Relaxed structures from a DFT study of interstitial Ni inside the layer in free-standing monolayer 2H-MoS2

They can include metastable forms and reference structures, such as a clean host or a free molecule. Learned potentials proposed many of the starting structures, and made any amorphous part.

A slab (Mo36NiS72, charge +2), relaxed in rev-vdW-DF2:
109
Lattice="19.0201 0 0 -9.5101 16.4719 0 0 0 19" pbc="T T F"
S 8.337 15.308 7.744
S 15.693 2.041 7.829
S -0.009 1.78 7.947
S 3.185 1.821 7.929
S 6.318 1.835 7.927
S 9.444 1.855 7.928
S 12.566 1.897 7.947
S 1.577 4.55 7.932
S 4.739 4.58 7.926
S 7.888 4.591 7.928
S 11.039 4.623 7.926
S 14.196 4.704 7.901
S -3.154 7.325 7.925
S 0.012 7.306 7.93
S 3.171 7.313 7.93
S 6.325 7.323 7.927
S 9.494 7.33 7.926
S 12.678 7.35 7.92
S -4.707 10.046 7.922
S 7.937 10.044 7.929
S 11.155 10.013 7.918
S -1.552 10.051 7.929
S 1.609 10.065 7.931
S 4.771 10.072 7.931
S 9.671 12.655 7.908
S -6.246 12.757 7.921
S -3.125 12.785 7.924
S 0.017 12.8 7.928
S 6.391 12.822 7.945
S -7.734 15.495 7.923
S -4.685 15.529 7.917
S -1.605 15.545 7.92
S 1.459 15.554 7.903
S 4.533 15.614 7.887
S -1.599 4.552 7.957
S 3.197 12.834 7.951
Mo 9.442 0.011 9.5
Mo 12.464 0.013 9.5
Mo 15.231 0.462 9.499
Mo 1.584 2.713 9.5
Mo 17.369 2.689 9.5
Mo 4.744 2.753 9.5
Mo 7.877 2.763 9.5
Mo 11.009 2.798 9.5
Mo 14.156 2.944 9.5
Mo 0.001 5.475 9.5
Mo 3.158 5.481 9.5
Mo 6.314 5.499 9.5
Mo 9.467 5.517 9.5
Mo 15.819 5.513 9.5
Mo 12.629 5.552 9.5
Mo -4.738 8.234 9.5
Mo -1.567 8.223 9.5
Mo 1.596 8.229 9.5
Mo 4.752 8.24 9.5
Mo 7.913 8.23 9.5
Mo 11.102 8.222 9.5
Mo -6.283 10.94 9.501
Mo 9.581 10.889 9.501
Mo -3.131 10.962 9.501
Mo 0.025 10.975 9.5
Mo 3.194 10.988 9.5
Mo 6.362 10.979 9.5
Mo 8.13 13.523 9.5
Mo -7.808 13.649 9.501
Mo -4.693 13.699 9.501
Mo -1.567 13.716 9.5
Mo 1.572 13.742 9.5
Mo 4.774 13.794 9.5
Ni 7.376 15.782 9.5
Mo -9.285 16.391 9.5
Mo -6.232 16.452 9.501
Mo -3.156 16.468 9.5
S -1.599 4.551 11.044
S -0.009 1.78 11.054
S 3.185 1.821 11.072
S 6.318 1.835 11.074
S 9.444 1.855 11.073
S 12.567 1.897 11.054
S 1.577 4.55 11.069
S 4.739 4.58 11.074
S 7.888 4.591 11.073
S 11.039 4.623 11.075
S 14.197 4.704 11.1
S -3.154 7.325 11.076
S 0.012 7.306 11.071
S 3.171 7.313 11.071
S 6.325 7.323 11.073
S 9.494 7.33 11.075
S 12.678 7.35 11.081
S -4.707 10.046 11.079
S 7.937 10.044 11.072
S 11.155 10.013 11.083
S -1.551 10.05 11.072
S 1.609 10.065 11.07
S 4.771 10.072 11.07
S 9.671 12.655 11.094
S -6.246 12.757 11.08
S -3.125 12.785 11.077
S 0.017 12.8 11.073
S 3.197 12.834 11.05
S 6.39 12.823 11.056
S -7.734 15.495 11.078
S -4.685 15.529 11.084
S -1.605 15.545 11.081
S 1.46 15.554 11.098
S 4.534 15.614 11.113
S 15.693 2.041 11.171
S 8.336 15.308 11.256

A slab (Mo36NiS72, charge +1, net moment 1 μB), relaxed in rev-vdW-DF2:
109
Lattice="19.0201 0 0 -9.5101 16.4719 0 0 0 19" pbc="T T F"
S 8.357 15.305 7.736
S 3.184 1.825 7.938
S 6.32 1.838 7.936
S 9.442 1.856 7.935
S 15.695 2.015 7.87
S 1.579 4.555 7.938
S 4.739 4.583 7.935
S 7.888 4.597 7.937
S 11.039 4.622 7.935
S 14.199 4.687 7.912
S -3.154 7.319 7.934
S 0.011 7.305 7.937
S 3.171 7.321 7.937
S 6.326 7.331 7.935
S 9.494 7.334 7.936
S 12.679 7.344 7.929
S -4.706 10.041 7.931
S -1.554 10.048 7.936
S 11.16 10.012 7.925
S 1.604 10.065 7.937
S 4.769 10.082 7.938
S 7.937 10.057 7.938
S 9.674 12.657 7.92
S -6.241 12.755 7.929
S -3.124 12.782 7.931
S 0.008 12.799 7.934
S -7.711 15.492 7.92
S -4.677 15.528 7.925
S -1.606 15.546 7.929
S 1.454 15.559 7.912
S 4.515 15.599 7.872
S -0.005 1.773 7.956
S 12.563 1.899 7.953
S -1.599 4.554 7.957
S 3.18 12.835 7.957
S 6.385 12.844 7.956
Mo 9.437 0.013 9.508
Mo 12.466 0.015 9.507
Mo 15.215 0.369 9.506
Mo 1.581 2.723 9.505
Mo 17.371 2.709 9.505
Mo 4.746 2.754 9.507
Mo 7.879 2.768 9.508
Mo 11.001 2.799 9.508
Mo 14.147 2.923 9.507
Mo -0.001 5.473 9.506
Mo 3.159 5.488 9.506
Mo 6.314 5.506 9.507
Mo 9.468 5.519 9.508
Mo 12.632 5.546 9.508
Mo 15.822 5.505 9.507
Mo -4.737 8.228 9.508
Mo -1.568 8.222 9.507
Mo 1.593 8.232 9.506
Mo 4.752 8.247 9.506
Mo 7.914 8.24 9.507
Mo 11.105 8.222 9.508
Mo -6.28 10.938 9.508
Mo 9.589 10.889 9.507
Mo -3.132 10.959 9.508
Mo 0.02 10.973 9.507
Mo 3.184 10.991 9.506
Mo 6.358 10.996 9.505
Mo 8.133 13.541 9.503
Mo -7.799 13.654 9.506
Mo -4.687 13.697 9.508
Mo -1.57 13.715 9.508
Mo 1.557 13.744 9.507
Mo 4.751 13.8 9.505
Ni 7.443 15.833 9.496
Mo -9.247 16.384 9.503
Mo -6.223 16.45 9.507
Mo -3.154 16.47 9.508
S -0.005 1.772 11.053
S 3.182 1.825 11.074
S 6.319 1.838 11.08
S 9.442 1.856 11.082
S 12.563 1.898 11.062
S 15.697 2.015 11.141
S -1.598 4.553 11.054
S 1.578 4.555 11.073
S 4.738 4.583 11.078
S 7.887 4.597 11.079
S 11.039 4.622 11.082
S 14.2 4.686 11.103
S -3.153 7.319 11.081
S 0.011 7.304 11.076
S 3.171 7.321 11.075
S 6.325 7.332 11.078
S 9.493 7.334 11.08
S 12.68 7.344 11.087
S -4.706 10.041 11.085
S -1.553 10.048 11.079
S 11.159 10.013 11.09
S 1.605 10.065 11.076
S 4.77 10.083 11.073
S 7.936 10.058 11.075
S 9.671 12.66 11.091
S -6.243 12.756 11.086
S -3.124 12.782 11.085
S 0.009 12.798 11.081
S 3.181 12.835 11.055
S 6.386 12.845 11.052
S -7.714 15.493 11.091
S -4.678 15.528 11.09
S -1.606 15.546 11.088
S 1.455 15.558 11.103
S 4.517 15.598 11.14
S 8.347 15.311 11.264

A slab (Mo36NiS72), relaxed in rev-vdW-DF2:
109
Lattice="19.0201 0 0 -9.5101 16.4719 0 0 0 19" pbc="T T F"
S 8.36 15.305 7.719
S 3.176 1.822 7.934
S 6.321 1.836 7.927
S 9.447 1.854 7.926
S 12.568 1.894 7.943
S 15.702 2.002 7.867
S -1.606 4.561 7.945
S 1.571 4.554 7.931
S 4.736 4.581 7.928
S 7.888 4.596 7.929
S 11.042 4.618 7.926
S 14.203 4.675 7.908
S -3.154 7.32 7.924
S 0.009 7.305 7.93
S 3.168 7.321 7.931
S 6.325 7.333 7.928
S 9.494 7.333 7.927
S 12.684 7.337 7.919
S -4.703 10.038 7.92
S -1.553 10.047 7.926
S 11.165 10.007 7.914
S 1.603 10.066 7.929
S 4.766 10.087 7.931
S 7.934 10.064 7.933
S 9.679 12.653 7.912
S -6.237 12.751 7.919
S -3.12 12.78 7.92
S 0.008 12.797 7.924
S 3.173 12.836 7.945
S -7.705 15.489 7.912
S -4.67 15.525 7.914
S -1.598 15.544 7.919
S 1.467 15.559 7.908
S 4.532 15.598 7.867
S -0.021 1.765 7.959
S 6.385 12.86 7.959
Mo 9.444 0.011 9.498
Mo 12.484 0.019 9.499
Mo 15.261 0.341 9.501
Mo 1.57 2.724 9.498
Mo 17.347 2.728 9.499
Mo 4.744 2.751 9.498
Mo 7.881 2.766 9.498
Mo 11.006 2.796 9.499
Mo 14.15 2.905 9.499
Mo -0.007 5.475 9.498
Mo 3.155 5.487 9.498
Mo 6.312 5.506 9.498
Mo 9.47 5.517 9.498
Mo 12.636 5.541 9.498
Mo 15.823 5.509 9.499
Mo -4.735 8.227 9.498
Mo -1.569 8.224 9.498
Mo 1.589 8.233 9.498
Mo 4.75 8.25 9.498
Mo 7.914 8.241 9.498
Mo 11.109 8.218 9.497
Mo -6.275 10.933 9.497
Mo 9.598 10.885 9.497
Mo -3.13 10.958 9.497
Mo 0.018 10.973 9.498
Mo 3.179 10.994 9.498
Mo 6.35 11.003 9.498
Mo 8.144 13.53 9.498
Mo -7.793 13.649 9.497
Mo -4.682 13.693 9.497
Mo -1.568 13.713 9.498
Mo 1.555 13.74 9.499
Mo 4.726 13.81 9.499
Ni 7.485 15.808 9.502
Mo -9.232 16.379 9.498
Mo -6.214 16.442 9.497
Mo -3.148 16.467 9.497
S -0.02 1.765 11.038
S 6.386 12.859 11.038
S 3.176 1.822 11.062
S 6.32 1.836 11.068
S 9.446 1.854 11.071
S 12.568 1.894 11.055
S 15.702 2.004 11.133
S -1.605 4.562 11.053
S 1.572 4.554 11.065
S 4.736 4.581 11.067
S 7.888 4.596 11.067
S 11.042 4.618 11.07
S 14.203 4.676 11.09
S -3.155 7.321 11.072
S 0.009 7.305 11.067
S 3.168 7.321 11.065
S 6.325 7.333 11.067
S 9.494 7.334 11.068
S 12.683 7.338 11.077
S -4.704 10.039 11.074
S -1.554 10.048 11.069
S 11.165 10.008 11.079
S 1.603 10.065 11.067
S 4.766 10.087 11.065
S 7.935 10.064 11.062
S 9.68 12.652 11.082
S -6.237 12.751 11.074
S -3.121 12.78 11.074
S 0.008 12.797 11.072
S 3.172 12.835 11.053
S -7.703 15.488 11.082
S -4.67 15.524 11.079
S -1.599 15.544 11.077
S 1.466 15.559 11.09
S 4.531 15.598 11.133
S 8.364 15.302 11.281
